Relaxed structures: Cmcm ScSi(010) on R-3m MoB2(10-14)

6 cells of ScSi(010) on 4 of MoB2(10-14), with [100] along [3-2-1-1]; the film is strained by +4.9% and +2.0% in the plane and −1.1% along its normal. The learned potential PET-MAD placed the film on the substrate, for up to three pairs of terminations. DFT then relaxed up to 6 Å on each side of the interface, with the rest of the substrate held and the rest of the film rigid, and the same atoms of each slab alone.

The interface (80 B, 40 Mo, 36 Sc and 36 Si atoms), relaxed in r2SCAN+rVV10:
192
Lattice="3.0095 7.7869 0 -9.0284 7.7869 0 0 0 38.4" pbc="T T F"
B 0 2.348 7.08
B -6.019 10.135 7.08
B -3.01 10.135 7.08
B 0 10.135 7.08
B -6.021 6.716 7.247
B -3.011 6.716 7.247
B -0.002 6.716 7.247
Mo -7.524 8.423 7.172
Mo -4.515 8.423 7.172
Mo -1.505 8.423 7.172
Mo 1.504 8.423 7.172
B -6.021 14.503 7.247
B -1.505 2.852 7.649
B -7.524 10.638 7.649
B -4.514 10.639 7.649
B -1.505 10.638 7.649
B -4.517 6.287 7.895
B -1.507 6.286 7.895
B 1.502 6.286 7.895
B -4.517 14.073 7.895
Mo -3.009 4.539 8.032
Mo 0.001 4.539 8.032
Mo -6.018 12.325 8.032
Mo -3.009 12.325 8.032
B -7.525 7.708 9.307
B -4.516 7.708 9.307
B -1.506 7.708 9.307
B 1.503 7.708 9.307
Mo 0.001 1.704 9.363
B -1.506 3.507 9.396
Mo -6.019 9.491 9.363
Mo -3.009 9.491 9.363
Mo 0 9.491 9.363
B -7.525 11.294 9.396
B -4.515 11.294 9.396
B -1.506 11.294 9.396
B -3.011 3.865 10.202
B -0.001 3.865 10.202
B -6.02 11.652 10.202
B -3.011 11.651 10.202
Mo -4.514 5.695 10.295
Mo -1.505 5.695 10.295
Mo 1.504 5.695 10.295
Mo -4.514 13.482 10.295
B -6.02 7.494 10.357
B -3.01 7.494 10.357
B -0.001 7.494 10.357
B -6.02 15.281 10.357
B 0 1.071 11.618
B -6.019 8.858 11.618
B -3.01 8.858 11.618
B 0 8.858 11.618
Mo -1.505 2.881 11.686
B -3.01 4.708 11.746
B 0 4.708 11.746
Mo -7.524 10.668 11.686
Mo -4.514 10.668 11.686
Mo -1.505 10.668 11.686
B -6.019 12.495 11.746
B -3.01 12.495 11.746
B -4.512 5.069 12.54
B -1.505 5.069 12.543
B 1.503 5.07 12.536
B -4.512 12.852 12.534
Mo -6.024 6.891 12.621
Mo -3.01 6.888 12.627
Mo -0.002 6.894 12.628
Mo -6.023 14.679 12.616
B -7.53 8.696 12.665
B -4.519 8.687 12.686
B -1.507 8.693 12.693
B 1.503 8.702 12.677
B -1.509 2.261 13.945
B -7.532 10.039 13.931
B -4.509 10.02 13.933
B -1.491 10.037 13.942
Mo -3.014 4.072 14.017
Mo 0.003 4.067 14.021
Mo -6.025 11.848 13.995
Mo -3.002 11.845 13.998
B -4.515 5.881 14.102
B -1.507 5.89 14.099
B 1.503 5.884 14.093
B -4.516 13.659 14.087
B -6.023 6.25 14.893
B -3.014 6.261 14.919
B 0.003 6.268 14.902
Mo -7.523 8.038 14.918
Mo -4.515 8.043 14.944
Mo 1.51 8.055 14.932
B -6.015 9.845 14.95
B -6.018 14.041 14.879
B -0.006 2.086 14.986
Mo -1.512 8.06 14.959
B -3.001 9.848 14.956
B -0.009 9.876 15.013
B -3.016 3.462 16.339
B -0.017 3.477 16.346
Mo -4.535 5.227 16.298
Mo 1.518 5.248 16.304
Mo -1.485 5.267 16.307
B -6.035 11.223 16.272
B -2.966 11.196 16.273
Mo -4.524 12.993 16.288
B -6.034 14.767 16.539
B -6.02 6.956 16.554
B -3.004 6.961 16.594
B -0.024 7.012 16.554
B -4.498 10.881 16.952
B -7.543 7.436 17.104
B 1.492 7.468 17.134
Mo -6.03 9.145 17.135
B -7.496 10.932 17.116
Mo 0.043 1.422 17.165
Mo -3.101 9.137 17.169
Mo 0.049 9.222 17.169
B -1.526 3.237 17.294
B -1.53 10.971 17.301
B -4.527 7.32 17.383
B -1.491 7.398 17.387
Sc -3.044 5.545 18.908
Sc 0.257 4.203 18.977
Sc -6.51 6.645 19.076
Sc -5.135 10.845 19.236
Sc 1.912 7.939 19.418
Sc -1.588 9.284 19.383
Si -2.116 2.766 19.486
Si -4.16 8.167 19.463
Si -7.609 9.383 19.504
Si -2.526 11.925 19.586
Si -0.626 6.725 19.771
Si -6.133 13.247 19.789
Si -0.371 2.211 21.22
Si -3.841 3.517 21.206
Si -5.852 8.71 21.204
Si 1.12 6.04 21.339
Si -2.404 7.383 21.256
Si -4.328 12.609 21.298
Sc -4.839 6.11 21.741
Sc -1.397 4.777 21.78
Sc -8.306 7.411 21.799
Sc -3.378 10.021 21.823
Sc -6.91 11.264 21.776
Sc 0.136 8.682 21.872
Sc -0.364 2.206 24.006
Sc -3.875 3.504 24.006
Sc 1.141 6.1 24.006
Sc -2.37 7.398 24.006
Sc -5.881 8.695 24.006
Sc -4.376 12.589 24.006
Si -1.367 4.803 24.548
Si -4.878 6.101 24.548
Si -8.389 7.399 24.548
Si 0.138 8.697 24.548
Si -3.373 9.995 24.548
Si -6.885 11.293 24.548
Si 0.388 4.155 26.138
Si -3.123 5.452 26.138
Si -6.634 6.75 26.138
Si 1.893 8.048 26.138
Si -1.618 9.346 26.138
Si -5.129 10.644 26.138
Sc -2.12 2.856 26.678
Sc -0.615 6.749 26.678
Sc -4.126 8.047 26.678
Sc -7.637 9.345 26.678
Sc -2.621 11.94 26.678
Sc -6.132 13.238 26.678
Sc 0.384 4.153 28.866
Sc -3.127 5.451 28.866
Sc -6.638 6.749 28.866
Sc 1.889 8.046 28.866
Sc -1.622 9.344 28.866
Sc -5.133 10.642 28.866
Si -2.125 2.857 29.428
Si -0.62 6.75 29.428
Si -4.131 8.048 29.428
Si -7.642 9.346 29.428
Si -2.626 11.942 29.428
Si -6.137 13.24 29.428
Si -0.368 2.21 31.014
Si -3.879 3.508 31.014
Si 1.136 6.103 31.014
Si -2.375 7.401 31.014
Si -5.886 8.699 31.014
Si -4.381 12.592 31.014
Sc -1.371 4.805 31.401
Sc -4.882 6.103 31.401
Sc -8.393 7.401 31.401
Sc 0.134 8.699 31.401
Sc -3.377 9.996 31.401
Sc -6.888 11.294 31.401

The strained slab of Cmcm ScSi(010) alone (36 Sc and 36 Si atoms), relaxed in r2SCAN+rVV10:
72
Lattice="3.0095 7.7869 0 -9.0284 7.7869 0 0 0 25.6" pbc="T T F"
Sc 0.392 4.16 6.705
Sc -3.119 5.458 6.705
Sc -6.63 6.755 6.705
Sc 1.896 8.053 6.705
Sc -1.615 9.351 6.705
Sc -5.126 10.649 6.705
Si -2.116 2.862 7.056
Si -0.611 6.755 7.056
Si -4.122 8.053 7.056
Si -7.633 9.351 7.056
Si -2.618 11.947 7.056
Si -6.129 13.244 7.056
Si -0.361 2.213 8.702
Si -3.872 3.511 8.702
Si 1.144 6.107 8.702
Si -2.367 7.404 8.702
Si -5.878 8.702 8.702
Si -4.373 12.596 8.702
Sc -1.364 4.809 9.256
Sc -4.875 6.107 9.256
Sc -8.386 7.404 9.256
Sc 0.141 8.702 9.256
Sc -3.37 10 9.256
Sc -6.881 11.298 9.256
Sc -0.36 2.212 11.465
Sc -3.871 3.51 11.465
Sc 1.145 6.106 11.465
Sc -2.366 7.404 11.465
Sc -5.877 8.701 11.465
Sc -4.373 12.595 11.465
Si -1.364 4.809 12.007
Si -4.875 6.107 12.007
Si -8.386 7.405 12.007
Si 0.141 8.703 12.007
Si -3.37 10.001 12.007
Si -6.881 11.298 12.007
Si 0.392 4.161 13.596
Si -3.119 5.458 13.596
Si -6.63 6.756 13.596
Si 1.896 8.054 13.596
Si -1.615 9.352 13.596
Si -5.126 10.65 13.596
Sc -2.116 2.861 14.137
Sc -0.611 6.755 14.137
Sc -4.123 8.053 14.137
Sc -7.633 9.351 14.137
Sc -2.618 11.946 14.137
Sc -6.129 13.244 14.137
Sc 0.388 4.159 16.325
Sc -3.123 5.457 16.325
Sc -6.634 6.755 16.325
Sc 1.893 8.052 16.325
Sc -1.619 9.35 16.325
Sc -5.13 10.648 16.325
Si -2.121 2.863 16.887
Si -0.617 6.756 16.887
Si -4.128 8.054 16.887
Si -7.639 9.352 16.887
Si -2.623 11.948 16.887
Si -6.134 13.245 16.887
Si -0.365 2.216 18.473
Si -3.876 3.514 18.473
Si 1.14 6.109 18.473
Si -2.371 7.407 18.473
Si -5.882 8.705 18.473
Si -4.377 12.598 18.473
Sc -1.368 4.811 18.86
Sc -4.879 6.109 18.86
Sc -8.39 7.407 18.86
Sc 0.137 8.705 18.86
Sc -3.374 10.002 18.86
Sc -6.885 11.3 18.86
